Relaxed structures from a DFT study of an adatom of Au on free-standing monolayer antimonene (buckled honeycomb)

They can include metastable forms and reference structures, such as a clean host or a free molecule. Learned potentials proposed many of the starting structures, and made any amorphous part.

A slab (AuSb72, net moment 1 μB), relaxed in HSE06:
73
Lattice="24.4802 0 0 -12.2401 21.2005 0 0 0 18" pbc="T T F"
Sb 10.793 17.401 7.337
Sb 8.1 14.081 8.087
Sb 12.401 13.926 8.178
Au 8.518 18.288 8.196
Sb -9.981 17.681 8.287
Sb -0.047 0.121 8.383
Sb 5.894 17.622 8.437
Sb 10.264 10.522 8.482
Sb 6.1 10.554 8.528
Sb -8.037 14.083 8.579
Sb 3.99 14.092 8.593
Sb -8.104 21.192 8.627
Sb 2.032 3.545 8.721
Sb 4.071 7.043 8.735
Sb 8.182 7.02 8.72
Sb 14.353 10.511 8.701
Sb -6.01 17.664 8.737
Sb 6.144 3.521 8.783
Sb 2.005 10.556 8.756
Sb 16.31 0.105 8.941
Sb 20.276 0.078 8.861
Sb 10.231 3.518 8.943
Sb 22.385 3.526 8.871
Sb -0.025 7.045 8.853
Sb 12.286 7.034 8.883
Sb -6.063 10.566 8.869
Sb -2.018 10.594 8.902
Sb -4.011 14.12 8.86
Sb 0.012 14.15 8.882
Sb 1.98 17.713 8.921
Sb -4.039 21.193 8.903
Sb 12.239 -0.002 9.04
Sb 18.317 3.669 8.985
Sb -4.06 7.07 8.976
Sb 16.326 7.063 8.985
Sb -1.984 17.674 8.964
Sb 14.289 3.547 9.061
Sb 10.293 15.422 9.349
Sb 12.139 18.696 9.506
Sb 8.211 11.885 9.92
Sb 6.233 15.228 9.932
Sb 14.229 15.321 9.882
Sb 12.241 11.818 10.08
Sb 1.985 1.077 10.156
Sb 4.138 11.755 10.217
Sb -8.18 18.806 10.186
Sb 22.532 1.059 10.312
Sb 6.143 8.284 10.259
Sb 10.17 8.323 10.297
Sb 16.306 11.823 10.315
Sb -6.146 15.306 10.332
Sb 6.058 1.161 10.381
Sb 0.022 4.656 10.415
Sb 4.075 4.692 10.355
Sb 8.129 4.738 10.431
Sb 2.071 8.22 10.389
Sb 2.136 15.289 10.411
Sb 4.235 18.866 10.411
Sb 18.334 1.297 10.548
Sb -1.988 8.255 10.532
Sb 14.265 8.31 10.497
Sb -4.061 11.784 10.494
Sb 0.062 11.769 10.456
Sb -2.015 15.292 10.529
Sb -4.097 18.828 10.495
Sb 10.163 1.191 10.591
Sb 14.283 1.171 10.644
Sb 20.432 4.716 10.581
Sb 12.206 4.751 10.591
Sb 18.375 8.272 10.561
Sb 0.012 18.834 10.636
Sb 7.479 19.045 10.572
Sb 16.309 4.771 10.663

A slab (AuSb72, net moment 1 μB), relaxed in HSE06:
73
Lattice="24.4802 0 0 -12.2401 21.2005 0 0 0 18" pbc="T T F"
Sb -1.995 3.565 7.411
Sb 18.306 3.565 7.412
Sb 8.156 21.146 7.411
Sb -4.084 7.216 7.518
Sb -12.118 21.13 7.517
Sb 3.949 21.13 7.518
Sb 4.098 0.003 7.643
Sb 12.214 0.003 7.644
Sb 2.061 3.532 7.597
Sb 14.251 3.532 7.598
Sb 0.005 7.093 7.597
Sb 16.307 7.094 7.598
Sb -2.033 10.622 7.644
Sb 18.345 10.622 7.645
Sb 6.1 17.65 7.597
Sb 2.025 17.65 7.644
Sb 10.212 17.65 7.597
Sb 14.287 17.65 7.644
Sb 8.156 0.003 7.662
Sb 6.125 3.534 7.673
Sb 10.187 3.534 7.674
Sb 4.084 7.074 7.665
Sb 8.156 7.072 7.689
Sb 12.228 7.074 7.666
Sb 2.039 10.611 7.674
Sb 6.118 10.602 7.689
Sb 10.194 10.602 7.689
Sb 14.273 10.611 7.675
Sb -4.084 14.139 7.661
Sb -0.004 14.136 7.663
Sb 4.07 14.129 7.674
Sb 8.156 14.127 7.665
Sb 12.242 14.129 7.674
Sb 16.315 14.136 7.662
Sb -6.122 17.668 7.661
Sb -2.047 17.668 7.661
Sb 18.392 1.202 8.989
Sb 22.4 1.202 8.989
Sb 20.396 4.672 8.989
Sb -0.034 4.696 9.142
Sb 16.346 4.697 9.144
Sb 8.156 18.882 9.143
Sb 2.032 1.177 9.207
Sb 14.28 1.177 9.209
Sb -2.049 8.245 9.208
Sb 18.361 8.245 9.209
Sb 4.076 18.852 9.208
Sb 12.236 18.853 9.208
Sb 6.124 1.175 9.275
Sb 10.188 1.175 9.275
Sb 4.061 4.707 9.255
Sb 8.156 4.712 9.291
Sb 12.25 4.707 9.256
Sb 2.023 8.238 9.255
Sb 6.111 8.245 9.293
Sb 10.2 8.245 9.294
Sb 14.289 8.238 9.256
Sb -4.084 11.775 9.255
Sb -0.005 11.79 9.275
Sb 4.074 11.781 9.291
Sb 8.156 11.786 9.293
Sb 12.237 11.781 9.291
Sb 16.317 11.791 9.276
Sb -6.125 15.314 9.269
Sb -2.044 15.314 9.269
Sb 2.027 15.31 9.276
Sb 6.117 15.33 9.255
Sb 10.195 15.33 9.255
Sb 14.285 15.31 9.275
Sb -4.084 18.848 9.269
Sb -8.169 18.85 9.254
Sb 0.001 18.85 9.255
Au 20.396 2.358 10.589

A slab (AuSb72, charge -1), relaxed in HSE06:
73
Lattice="24.4802 0 0 -12.2401 21.2005 0 0 0 18" pbc="T T F"
Sb 10.604 17.443 6.971
Sb 12.288 13.934 7.308
Sb -10.011 17.728 7.348
Sb -8.044 14.059 7.492
Sb 14.333 10.438 7.729
Sb -5.972 17.696 7.748
Sb 4.083 0.03 7.839
Sb 10.174 10.561 7.77
Sb -6.039 10.49 7.934
Sb -3.961 14.101 7.916
Sb 7.982 14.231 7.886
Sb 24.299 0.1 7.969
Sb 6.076 10.628 8.046
Sb 1.978 3.537 8.123
Sb 6.113 3.545 8.088
Sb 8.136 7.041 8.056
Sb 12.25 6.992 8.147
Sb 4.051 7.064 8.119
Sb -1.987 10.551 8.146
Sb 8.212 0.019 8.164
Sb -0.026 7.025 8.244
Sb 2.048 10.616 8.197
Sb -1.955 17.714 8.243
Sb 10.221 3.512 8.322
Sb 16.323 6.952 8.279
Sb 0.086 14.167 8.289
Sb 20.406 6.954 8.355
Sb 4.096 14.256 8.405
Sb 22.336 3.446 8.499
Sb 12.284 0.016 8.647
Sb 14.288 3.479 8.666
Sb 2.021 17.761 8.692
Sb 18.268 3.496 8.761
Sb 14.268 15.303 8.86
Sb 10.407 15.354 8.903
Sb 12.292 18.622 8.947
Sb 6.062 17.883 9.036
Au 9.178 18.25 9.011
Sb 7.94 21.141 9.082
Sb 4.082 21.197 9.093
Sb 12.319 11.799 9.185
Sb -8.143 18.743 9.236
Sb 16.301 11.822 9.262
Sb -6.172 15.287 9.265
Sb 8.246 11.847 9.443
Sb 2.018 1.052 9.529
Sb 6.025 1.137 9.612
Sb 10.177 8.342 9.564
Sb 14.263 8.347 9.647
Sb -4.11 11.791 9.582
Sb 4.061 4.688 9.701
Sb 6.129 8.272 9.659
Sb -2.105 15.284 9.731
Sb -4.173 18.789 9.651
Sb 8.091 4.749 9.752
Sb 2.055 8.238 9.776
Sb -2.028 8.263 9.849
Sb 18.338 8.311 9.773
Sb -0.007 11.756 9.808
Sb 4.123 11.76 9.791
Sb 0.034 4.679 9.871
Sb 10.064 1.2 9.984
Sb 12.141 4.81 9.982
Sb 6.279 15.195 9.996
Sb 22.607 1.079 10.081
Sb 2.015 15.269 10.08
Sb 20.413 4.748 10.165
Sb 16.251 4.866 10.204
Sb -0.166 18.805 10.158
Sb 14.14 1.244 10.438
Sb 3.863 18.775 10.607
Sb 18.29 1.375 10.654
Sb 7.729 19.066 11.029

A slab (AuSb72, charge +1), relaxed in rev-vdW-DF2:
73
Lattice="24.5874 0 0 -12.2937 21.2933 0 0 0 18" pbc="T T F"
Sb -1.892 3.639 7.424
Sb 18.28 3.64 7.417
Sb 8.195 21.11 7.43
Sb 14.248 3.523 8.048
Sb 16.366 7.192 8.044
Sb -4.1 7.37 7.987
Sb -12.064 21.16 7.995
Sb 3.86 21.157 7.995
Sb 2.137 3.524 8.056
Sb 0.019 7.192 8.055
Sb 6.075 17.682 8.066
Sb 10.309 17.681 8.064
Sb 4.116 7.113 8.22
Sb 12.268 7.113 8.211
Sb 8.192 14.175 8.227
Sb 6.168 3.519 8.341
Sb 10.215 3.519 8.337
Sb 8.191 7.09 8.291
Sb 2.031 10.688 8.345
Sb 6.133 10.656 8.297
Sb 10.25 10.656 8.292
Sb 14.353 10.688 8.335
Sb 12.329 14.193 8.344
Sb -6.144 10.732 8.371
Sb -2.057 10.732 8.377
Sb 4.054 14.193 8.351
Sb -10.175 17.711 8.381
Sb 1.972 17.711 8.387
Sb -8.131 21.249 8.379
Sb -0.072 21.248 8.38
Sb -8.169 14.217 8.512
Sb -0.032 14.216 8.52
Sb -4.101 21.261 8.515
Sb -4.1 14.227 8.589
Sb -6.126 17.733 8.59
Sb -2.076 17.733 8.593
Sb 18.526 1.238 8.972
Sb 22.445 1.237 8.98
Sb 20.485 4.63 8.967
Sb 16.497 4.672 9.443
Sb -0.112 4.671 9.453
Sb 8.193 19.056 9.462
Sb 2.001 1.23 9.798
Sb 14.383 1.232 9.795
Sb 12.349 4.741 9.842
Sb -2.037 8.222 9.794
Sb 14.363 8.229 9.84
Sb 18.419 8.223 9.788
Sb 4.155 18.948 9.806
Sb 12.231 18.947 9.802
Sb 4.037 4.741 9.85
Sb 2.021 8.229 9.851
Sb 6.132 8.276 9.919
Sb 10.254 8.275 9.914
Sb 8.193 11.844 9.922
Sb 6.178 15.428 9.861
Sb 10.208 15.427 9.858
Sb 8.193 4.756 9.977
Sb 4.112 11.82 9.987
Sb 12.274 11.82 9.979
Sb 6.12 1.22 10.073
Sb 10.265 1.221 10.072
Sb -4.103 11.78 10.113
Sb 0.012 11.793 10.076
Sb 16.371 11.793 10.067
Sb 2.086 15.385 10.083
Sb 14.299 15.384 10.075
Sb -8.243 18.955 10.119
Sb 0.04 18.957 10.122
Sb -6.17 15.369 10.237
Sb -2.035 15.37 10.242
Sb -4.102 18.953 10.24
Au 20.481 2.372 10.583

A slab (AuSb162, charge +1), relaxed in r2SCAN+rVV10:
163
Lattice="36.6381 0 0 -18.3191 31.7295 0 0 0 18" pbc="T T F"
Sb 30.381 3.615 7.448
Sb -1.877 3.613 7.467
Sb 14.254 31.551 7.462
Sb 26.375 3.507 8.03
Sb 28.471 7.136 8.033
Sb -4.069 7.303 7.979
Sb 12.155 28.14 8.044
Sb -18.1 31.605 8.004
Sb 9.96 31.604 7.97
Sb 2.122 3.506 8.069
Sb 0.028 7.134 8.056
Sb 16.345 28.141 8.059
Sb 4.1 7.067 8.238
Sb 24.394 7.07 8.205
Sb 14.249 24.645 8.224
Sb 6.141 3.506 8.346
Sb 22.351 3.507 8.306
Sb 20.336 7.047 8.33
Sb 2.037 10.617 8.33
Sb 22.385 10.595 8.331
Sb 26.458 10.62 8.311
Sb -6.109 10.66 8.307
Sb -2.033 10.659 8.314
Sb 12.2 21.143 8.342
Sb 16.296 21.144 8.348
Sb 10.142 24.657 8.316
Sb 18.354 24.658 8.336
Sb -16.214 28.163 8.337
Sb 8.072 28.161 8.302
Sb -14.177 31.692 8.342
Sb 6.032 31.691 8.298
Sb 18.302 3.506 8.432
Sb 8.155 7.045 8.359
Sb 12.214 7.039 8.4
Sb 16.276 7.039 8.389
Sb 6.108 10.593 8.353
Sb 10.177 10.577 8.365
Sb 14.246 10.573 8.362
Sb 18.316 10.579 8.35
Sb 4.059 14.124 8.444
Sb 8.132 14.112 8.396
Sb 12.208 14.105 8.363
Sb 16.286 14.106 8.359
Sb 20.362 14.114 8.387
Sb 24.435 14.127 8.435
Sb 10.163 17.63 8.392
Sb 14.247 17.627 8.358
Sb 18.332 17.632 8.394
Sb 8.116 21.151 8.436
Sb 10.188 3.505 8.457
Sb 14.244 3.505 8.477
Sb -8.139 14.145 8.478
Sb -4.072 14.144 8.503
Sb -0.005 14.144 8.483
Sb 6.087 17.638 8.473
Sb 22.407 17.641 8.476
Sb 20.379 21.154 8.451
Sb -14.212 24.664 8.501
Sb 6.067 24.662 8.473
Sb -12.18 28.185 8.53
Sb 4.034 28.184 8.494
Sb -10.147 31.706 8.506
Sb 1.999 31.706 8.47
Sb -10.166 17.649 8.558
Sb -2.043 17.65 8.608
Sb 2.021 17.646 8.555
Sb -6.103 17.651 8.61
Sb -12.192 21.158 8.567
Sb -8.132 21.162 8.65
Sb -0.015 21.161 8.639
Sb 4.046 21.155 8.551
Sb -10.159 24.675 8.625
Sb 2.011 24.673 8.602
Sb -8.13 28.189 8.625
Sb -4.075 28.19 8.645
Sb -0.019 28.188 8.602
Sb -6.101 31.71 8.566
Sb -2.049 31.71 8.553
Sb -4.074 21.162 8.676
Sb -6.103 24.675 8.682
Sb -2.046 24.675 8.673
Sb 30.615 1.226 8.984
Sb 34.514 1.226 9.004
Sb 32.565 4.603 8.989
Sb 28.593 4.645 9.433
Sb -0.101 4.646 9.461
Sb 14.245 29.493 9.452
Sb 26.486 1.212 9.731
Sb -2.022 8.186 9.749
Sb 30.512 8.185 9.738
Sb 10.219 29.387 9.738
Sb 2.005 1.212 9.773
Sb 4.018 4.705 9.84
Sb 24.476 4.703 9.8
Sb 2.009 8.184 9.829
Sb 26.484 8.181 9.803
Sb 12.236 25.898 9.816
Sb 16.254 25.897 9.828
Sb 18.271 29.386 9.767
Sb 6.086 8.218 9.94
Sb 22.409 8.215 9.911
Sb 14.246 22.351 9.928
Sb 6.087 1.199 10.028
Sb 22.407 1.198 9.986
Sb 8.12 4.718 10.014
Sb 20.376 4.716 9.981
Sb 10.17 8.234 9.998
Sb 14.249 8.238 10.007
Sb 18.327 8.233 9.979
Sb -4.074 11.715 10.01
Sb 0.007 11.726 10.005
Sb 4.071 11.728 10.001
Sb 8.143 11.745 9.995
Sb 20.353 11.742 9.979
Sb 24.422 11.725 9.983
Sb 28.484 11.725 9.993
Sb 12.214 11.754 9.985
Sb 16.283 11.753 9.979
Sb 10.185 15.274 10.006
Sb 14.248 15.277 9.982
Sb 18.31 15.272 10.002
Sb 12.22 18.807 9.987
Sb 16.274 18.806 9.989
Sb 10.199 22.341 9.989
Sb 18.293 22.339 10.004
Sb 8.168 25.861 9.992
Sb 20.324 25.858 10.021
Sb -14.282 29.398 10.04
Sb 6.137 29.399 10
Sb 10.169 1.198 10.141
Sb 18.328 1.198 10.115
Sb 12.208 4.722 10.07
Sb 16.291 4.721 10.057
Sb 2.048 15.26 10.124
Sb 6.119 15.265 10.062
Sb 22.375 15.261 10.057
Sb 26.445 15.258 10.12
Sb 8.16 18.8 10.058
Sb 20.333 18.797 10.065
Sb 6.128 22.327 10.116
Sb 22.365 22.324 10.137
Sb 14.249 1.198 10.162
Sb -6.116 15.253 10.163
Sb -2.03 15.254 10.164
Sb -8.156 18.788 10.238
Sb 0.012 18.79 10.232
Sb 4.089 18.793 10.156
Sb 24.405 18.79 10.164
Sb -10.197 22.323 10.246
Sb 2.053 22.326 10.229
Sb -12.238 25.858 10.186
Sb 4.094 25.861 10.155
Sb -10.194 29.397 10.187
Sb -6.111 29.398 10.244
Sb -2.029 29.398 10.231
Sb 2.052 29.399 10.154
Sb -4.072 18.788 10.266
Sb -6.113 22.324 10.303
Sb -2.029 22.325 10.297
Sb -8.154 25.86 10.278
Sb -4.071 25.862 10.301
Sb 0.012 25.862 10.26
Au 32.555 2.354 10.552

A slab (AuSb72, net moment 1 μB), relaxed in rev-vdW-DF2:
73
Lattice="24.5874 0 0 -12.2937 21.2933 0 0 0 18" pbc="T T F"
Sb 10.843 17.467 7.267
Sb 8.123 14.134 8.055
Sb 12.449 13.98 8.191
Au 8.566 18.287 8.231
Sb -10.04 17.757 8.299
Sb -0.075 0.13 8.363
Sb 5.905 17.703 8.385
Sb 6.107 10.597 8.543
Sb 10.3 10.562 8.504
Sb 3.971 14.148 8.593
Sb -8.083 14.15 8.618
Sb -8.155 21.288 8.646
Sb 2.021 3.564 8.742
Sb 14.398 10.561 8.747
Sb 6.156 3.539 8.826
Sb 8.202 7.049 8.763
Sb 4.071 7.073 8.772
Sb 1.992 10.6 8.789
Sb -6.048 17.746 8.781
Sb 20.319 0.064 8.855
Sb 22.456 3.547 8.875
Sb -0.044 7.08 8.882
Sb 12.327 7.066 8.938
Sb -6.107 10.624 8.91
Sb -2.042 10.655 8.939
Sb -4.04 14.195 8.914
Sb -0.003 14.225 8.928
Sb 16.37 0.118 8.977
Sb 10.262 3.535 9.005
Sb 18.378 3.707 8.999
Sb -4.094 7.119 9
Sb 16.374 7.104 9.027
Sb -1.993 17.757 9.024
Sb 1.976 17.797 8.951
Sb -4.071 21.291 8.957
Sb 12.277 0.003 9.101
Sb 14.335 3.563 9.117
Sb 10.314 15.513 9.344
Sb 12.138 18.776 9.502
Sb 8.232 11.952 9.949
Sb 6.247 15.303 9.921
Sb 14.266 15.396 9.935
Sb 12.267 11.882 10.143
Sb 1.958 1.074 10.191
Sb -8.246 18.895 10.243
Sb 22.599 1.053 10.327
Sb 6.153 8.329 10.323
Sb 4.144 11.813 10.264
Sb 4.069 4.711 10.422
Sb 10.195 8.37 10.369
Sb 16.358 11.886 10.391
Sb -6.193 15.381 10.412
Sb 6.055 1.167 10.452
Sb -0.005 4.671 10.464
Sb 8.143 4.765 10.514
Sb 2.061 8.255 10.457
Sb 0.052 11.826 10.528
Sb 2.147 15.367 10.47
Sb 4.313 18.957 10.463
Sb 18.41 1.328 10.598
Sb 20.507 4.748 10.627
Sb -2.011 8.301 10.594
Sb 18.441 8.317 10.628
Sb 14.309 8.358 10.581
Sb -4.094 11.843 10.571
Sb -2.033 15.365 10.621
Sb -4.133 18.916 10.58
Sb 7.514 19.111 10.59
Sb 10.189 1.199 10.685
Sb 14.341 1.174 10.73
Sb 12.246 4.777 10.683
Sb 16.373 4.8 10.733
Sb 0.022 18.919 10.725

A slab (AuSb162, net moment 1 μB), relaxed in r2SCAN+rVV10:
163
Lattice="36.6381 0 0 -18.3191 31.7295 0 0 0 18" pbc="T T F"
Sb 16.84 27.919 7.358
Sb 14.163 24.641 8.136
Sb 18.445 24.489 8.193
Au 14.65 28.99 8.19
Sb -0.031 0.104 8.267
Sb -16.076 28.208 8.257
Sb 16.327 21.096 8.44
Sb 12.186 21.127 8.524
Sb -14.152 24.63 8.522
Sb 12.04 28.178 8.501
Sb -14.194 31.717 8.54
Sb 2.035 3.544 8.618
Sb 14.248 17.593 8.649
Sb 20.418 21.068 8.6
Sb 10.099 24.664 8.591
Sb 32.478 0.066 8.679
Sb 6.122 3.53 8.728
Sb 34.558 3.542 8.67
Sb 10.162 17.615 8.715
Sb 18.346 17.594 8.719
Sb 8.1 21.133 8.722
Sb -12.12 28.195 8.662
Sb 28.447 0.058 8.768
Sb 30.464 3.641 8.758
Sb 8.147 7.047 8.82
Sb -4.082 7.075 8.822
Sb -0.015 7.068 8.756
Sb 4.067 7.053 8.764
Sb 2.027 10.58 8.827
Sb 6.101 10.573 8.819
Sb 10.177 10.566 8.834
Sb 4.06 14.097 8.845
Sb 8.133 14.094 8.803
Sb 12.21 14.083 8.78
Sb 16.293 14.08 8.81
Sb 6.087 17.616 8.812
Sb 22.421 17.585 8.815
Sb -12.164 21.12 8.765
Sb -10.123 24.66 8.79
Sb 6.079 24.694 8.85
Sb 8.038 28.233 8.811
Sb -10.146 31.72 8.792
Sb 24.374 0.006 8.936
Sb 10.191 3.518 8.865
Sb 26.42 3.555 8.905
Sb 12.217 7.042 8.893
Sb 28.452 7.098 8.899
Sb -6.115 10.59 8.908
Sb -2.043 10.59 8.863
Sb 14.251 10.563 8.873
Sb 18.321 10.566 8.926
Sb -8.137 14.102 8.937
Sb -4.072 14.107 8.924
Sb -0.004 14.109 8.888
Sb 20.365 14.087 8.883
Sb 24.431 14.09 8.925
Sb -10.155 17.612 8.895
Sb -6.093 17.624 8.939
Sb -2.033 17.63 8.938
Sb 2.028 17.631 8.893
Sb -8.11 21.139 8.894
Sb 4.054 21.16 8.877
Sb -6.078 24.672 8.932
Sb -8.093 28.198 8.87
Sb -6.093 31.723 8.938
Sb 16.282 -0.002 9.011
Sb 20.333 0.001 9.018
Sb 14.252 3.518 8.961
Sb 18.31 3.523 9.007
Sb 22.364 3.535 8.989
Sb 16.283 7.043 8.955
Sb 20.345 7.051 8.987
Sb 24.406 7.067 8.974
Sb 22.386 10.576 8.965
Sb 26.444 10.592 8.951
Sb -4.056 21.151 8.957
Sb 0 21.157 8.952
Sb -2.025 24.679 8.986
Sb 2.03 24.686 8.965
Sb -4.053 28.203 8.979
Sb -0.007 28.208 9.011
Sb 4.036 28.214 8.971
Sb 16.347 25.979 9.413
Sb 18.215 29.251 9.491
Sb 14.298 22.428 9.948
Sb 20.302 25.866 9.884
Sb 12.314 25.779 10.005
Sb 1.971 1.079 10.067
Sb 18.326 22.34 10.058
Sb -14.267 29.35 10.139
Sb 34.691 1.098 10.153
Sb 12.239 18.845 10.245
Sb 16.269 18.862 10.218
Sb 10.219 22.324 10.218
Sb 22.368 22.353 10.244
Sb 6.045 1.151 10.306
Sb -0.004 4.655 10.286
Sb 4.04 4.659 10.324
Sb 20.353 18.815 10.344
Sb -12.252 25.845 10.277
Sb 10.21 29.405 10.337
Sb 30.488 1.269 10.351
Sb 8.106 4.686 10.427
Sb 32.569 4.684 10.379
Sb -2.022 8.21 10.439
Sb 2.028 8.197 10.402
Sb 6.088 8.208 10.421
Sb 8.137 11.752 10.44
Sb 6.115 15.272 10.443
Sb 10.186 15.297 10.385
Sb 14.242 15.312 10.367
Sb 18.298 15.309 10.429
Sb 8.164 18.804 10.371
Sb -10.193 22.33 10.439
Sb 6.147 22.319 10.437
Sb 8.2 25.85 10.375
Sb -10.193 29.365 10.408
Sb 10.139 1.172 10.492
Sb 26.463 1.177 10.49
Sb 12.183 4.704 10.532
Sb 28.485 4.733 10.488
Sb 10.155 8.227 10.472
Sb 14.226 8.239 10.532
Sb 30.54 8.217 10.495
Sb -4.061 11.741 10.523
Sb 0.009 11.739 10.481
Sb 4.07 11.737 10.453
Sb 12.2 11.768 10.452
Sb 16.265 11.775 10.495
Sb -2.024 15.267 10.541
Sb 2.049 15.269 10.498
Sb 22.384 15.29 10.507
Sb 26.459 15.283 10.545
Sb -8.144 18.804 10.536
Sb 4.094 18.797 10.482
Sb 24.414 18.816 10.45
Sb -8.161 25.848 10.49
Sb 14.223 1.179 10.598
Sb 18.303 1.182 10.642
Sb 22.386 1.184 10.611
Sb 16.261 4.711 10.602
Sb 20.341 4.712 10.623
Sb 24.421 4.708 10.584
Sb 18.299 8.242 10.583
Sb 22.377 8.239 10.604
Sb 26.454 8.25 10.576
Sb 20.336 11.771 10.552
Sb 24.419 11.767 10.579
Sb 28.501 11.752 10.557
Sb -6.1 15.274 10.559
Sb -4.064 18.796 10.57
Sb 0.015 18.792 10.552
Sb -6.111 22.323 10.554
Sb -2.028 22.319 10.593
Sb 2.057 22.316 10.558
Sb -4.076 25.848 10.593
Sb 0.008 25.846 10.616
Sb 4.099 25.842 10.559
Sb -6.12 29.373 10.561
Sb -2.045 29.376 10.632
Sb 2.027 29.376 10.635
Sb 6.103 29.382 10.554
Sb 13.595 29.657 10.577

A slab (AuSb72, charge -1), relaxed in rev-vdW-DF2:
73
Lattice="24.5874 0 0 -12.2937 21.2933 0 0 0 18" pbc="T T F"
Sb 10.631 17.525 6.919
Sb 12.334 14.004 7.306
Sb -10.055 17.81 7.306
Sb -8.067 14.124 7.49
Sb 4.117 0.044 7.806
Sb 14.393 10.49 7.757
Sb 10.22 10.613 7.806
Sb -5.983 17.784 7.757
Sb 24.403 0.12 7.923
Sb 8.002 14.301 7.923
Sb -6.054 10.541 7.965
Sb -3.957 14.172 7.965
Sb 1.994 3.573 8.115
Sb 6.153 3.577 8.106
Sb 8.178 7.084 8.106
Sb 6.102 10.687 8.115
Sb 8.268 0.027 8.197
Sb 12.309 7.027 8.197
Sb 4.077 7.113 8.165
Sb -1.983 10.611 8.209
Sb 16.4 6.986 8.319
Sb -0.019 7.075 8.279
Sb 2.062 10.679 8.279
Sb -1.946 17.798 8.319
Sb 10.277 3.534 8.378
Sb 20.502 6.994 8.39
Sb 0.099 14.242 8.39
Sb 22.433 3.475 8.501
Sb 4.111 14.328 8.501
Sb 12.348 0.02 8.73
Sb 14.355 3.497 8.73
Sb 18.355 3.513 8.791
Sb 2.04 17.842 8.791
Sb 14.333 15.388 8.869
Sb 10.449 15.462 8.926
Sb 12.328 18.714 8.926
Au 9.212 18.342 8.987
Sb 6.108 17.965 9.083
Sb 7.989 21.221 9.083
Sb 16.398 -0.001 9.156
Sb 12.375 11.876 9.238
Sb -8.192 18.838 9.237
Sb 16.376 11.89 9.307
Sb -6.204 15.366 9.307
Sb 2.031 1.057 9.52
Sb 8.299 11.914 9.519
Sb 6.044 1.145 9.643
Sb 10.229 8.394 9.642
Sb 4.081 4.707 9.749
Sb 6.163 8.313 9.749
Sb 14.332 8.401 9.718
Sb -4.132 11.852 9.659
Sb -4.205 18.882 9.718
Sb 8.126 4.776 9.826
Sb 18.424 8.359 9.84
Sb -2.122 15.359 9.84
Sb 0.043 4.698 9.909
Sb -2.032 8.301 9.926
Sb 2.068 8.273 9.863
Sb -0.007 11.809 9.926
Sb 4.151 11.815 9.909
Sb 22.729 1.084 10.09
Sb 10.101 1.214 10.073
Sb 12.198 4.845 10.073
Sb 6.331 15.268 10.09
Sb 20.514 4.77 10.221
Sb 2.03 15.342 10.221
Sb 16.34 4.896 10.279
Sb -0.165 18.895 10.279
Sb 14.215 1.26 10.544
Sb 18.402 1.379 10.716
Sb 3.911 18.867 10.716
Sb 7.818 19.148 11.081
